Relaxed crystal structures

Ca2NiIrI (P-6m2), relaxed in r2SCAN:
{"group": "P-6m2", "cell": {"a": 4.132, "c": 8.441}, "sites": [["Ca", "2g", 0, 0, 0.2154], ["Ni", "1c", "1/3", "2/3", 0], ["Ir", "1e", "2/3", "1/3", 0], ["I", "1d", "1/3", "2/3", 0.5]]}

Mn2NiZnC (P4/mmm), relaxed in r2SCAN:
{"group": "P4/mmm", "cell": {"a": 3.985, "c": 3.754}, "sites": [["Zn", "1a", 0, 0, 0], ["C", "1d", 0.5, 0.5, 0.5], ["Ni", "1c", 0.5, 0.5, 0], ["Mn", "2e", 0, 0.5, 0.5]]}

La2NiFeO6 (P21/c), relaxed in r2SCAN:
{"group": "P2_1/n", "cell": {"a": 5.551, "b": 5.522, "c": 7.649, "beta": 90.34}, "sites": [["La", "4e", 0.9941, 0.0237, 0.2508], ["Fe", "2c", 0.5, 0, 0.5], ["Ni", "2b", 0.5, 0, 0], ["O", "4e", 0.0679, 0.4917, 0.2418], ["O", "4e", 0.7293, 0.2753, 0.0364], ["O", "4e", 0.7246, 0.272, 0.463]]}

Mn3Ni4Cu2Ga3 (Immm), relaxed in r2SCAN:
{"group": "Immm", "cell": {"a": 4.182, "b": 12.546, "c": 5.625}, "sites": [["Mn", "2a", 0, 0, 0], ["Mn", "4g", 0, 0.3306, 0], ["Ga", "2c", 0.5, 0.5, 0], ["Ga", "4h", 0, 0.3307, 0.5], ["Cu", "4j", 0.5, 0, 0.2492], ["Ni", "8l", 0, 0.1667, 0.25]]}

Mn8Ni3Zn5 (Pm-3m), relaxed in r2SCAN:
{"group": "Pm-3m", "cell": {"a": 5.99}, "sites": [["Zn", "1a", 0, 0, 0], ["Zn", "1b", 0.5, 0.5, 0.5], ["Ni", "3c", 0, 0.5, 0.5], ["Zn", "3d", 0.5, 0, 0], ["Mn", "8g", 0.2533, 0.2533, 0.2533]]}

Mn2NiCu (Fm-3m), relaxed in r2SCAN:
{"group": "Fm-3m", "cell": {"a": 5.891}, "sites": [["Ni", "4a", 0, 0, 0], ["Cu", "4b", 0.5, 0.5, 0.5], ["Mn", "8c", 0.25, 0.25, 0.25]]}

Mn3NiZnGa (P3m1), relaxed in r2SCAN:
{"group": "P3m1", "cell": {"a": 4.262, "c": 5.222}, "sites": [["Ni", "1a", 0, 0, 0], ["Mn", "1b", "1/3", "2/3", 0.1673], ["Zn", "1c", "2/3", "1/3", 0.3261], ["Mn", "1a", 0, 0, 0.4987], ["Ga", "1b", "1/3", "2/3", 0.6738], ["Mn", "1c", "2/3", "1/3", 0.8377]]}

Mn3NiZnIn (P3m1), relaxed in r2SCAN:
{"group": "P3m1", "cell": {"a": 4.375, "c": 5.459}, "sites": [["Ni", "1a", 0, 0, 0], ["Mn", "1b", "1/3", "2/3", 0.1784], ["Zn", "1c", "2/3", "1/3", 0.3563], ["Mn", "1a", 0, 0, 0.4699], ["In", "1b", "1/3", "2/3", 0.6853], ["Mn", "1c", "2/3", "1/3", 0.8845]]}

Mn3NiZnGa (Amm2), relaxed in r2SCAN:
{"group": "Amm2", "cell": {"a": 3.087, "b": 4.226, "c": 12.63}, "sites": [["Ni", "2a", 0, 0, 0], ["Zn", "2a", 0, 0, 0.3314], ["Ga", "2a", 0, 0, 0.6665], ["Mn", "2b", 0.5, 0, 0.16], ["Mn", "2b", 0.5, 0, 0.4974], ["Mn", "2b", 0.5, 0, 0.8392]]}

Mn3NiZnGa (Immm), relaxed in r2SCAN:
{"group": "Immm", "cell": {"a": 4.267, "b": 12.795, "c": 6.006}, "sites": [["Zn", "2a", 0, 0, 0], ["Ga", "4g", 0, 0.3346, 0], ["Zn", "2c", 0.5, 0.5, 0], ["Ni", "4h", 0, 0.3312, 0.5], ["Mn", "4j", 0.5, 0, 0.2412], ["Mn", "8l", 0, 0.168, 0.2455]]}

Mn3NiZnAl (P3m1), relaxed in r2SCAN:
{"group": "P3m1", "cell": {"a": 4.258, "c": 5.235}, "sites": [["Ni", "1a", 0, 0, 0], ["Mn", "1b", "1/3", "2/3", 0.1859], ["Zn", "1c", "2/3", "1/3", 0.3587], ["Mn", "1a", 0, 0, 0.5064], ["Al", "1b", "1/3", "2/3", 0.6939], ["Mn", "1c", "2/3", "1/3", 0.8653]]}

MnNiH (P4/mmm), relaxed in r2SCAN:
{"group": "P4/mmm", "cell": {"a": 2.788, "c": 3.41}, "sites": [["Mn", "1a", 0, 0, 0], ["Ni", "1d", 0.5, 0.5, 0.5], ["H", "1c", 0.5, 0.5, 0]]}

Mn3Ni4Cu2Al3 (Immm), relaxed in r2SCAN:
{"group": "Immm", "cell": {"a": 4.164, "b": 12.492, "c": 5.661}, "sites": [["Mn", "2a", 0, 0, 0], ["Mn", "4g", 0, 0.3312, 0], ["Al", "2c", 0.5, 0.5, 0], ["Al", "4h", 0, 0.3307, 0.5], ["Cu", "4j", 0.5, 0, 0.2487], ["Ni", "8l", 0, 0.1671, 0.2499]]}

Mn3NiZnGa (P3m1), relaxed in PBE:
{"group": "P3m1", "cell": {"a": 4.201, "c": 5.167}, "sites": [["Ni", "1a", 0, 0, 0], ["Mn", "1b", "1/3", "2/3", 0.1726], ["Zn", "1c", "2/3", "1/3", 0.3116], ["Mn", "1a", 0, 0, 0.4968], ["Ga", "1b", "1/3", "2/3", 0.6832], ["Mn", "1c", "2/3", "1/3", 0.8248]]}

Mn3Ni4Cu2Al3 (Immm), relaxed in PBE:
{"group": "Immm", "cell": {"a": 4.163, "b": 12.48, "c": 5.737}, "sites": [["Mn", "2a", 0, 0, 0], ["Mn", "4g", 0, 0.3311, 0], ["Al", "2c", 0.5, 0.5, 0], ["Al", "4h", 0, 0.3301, 0.5], ["Cu", "4j", 0.5, 0, 0.2486], ["Ni", "8l", 0, 0.1667, 0.2493]]}
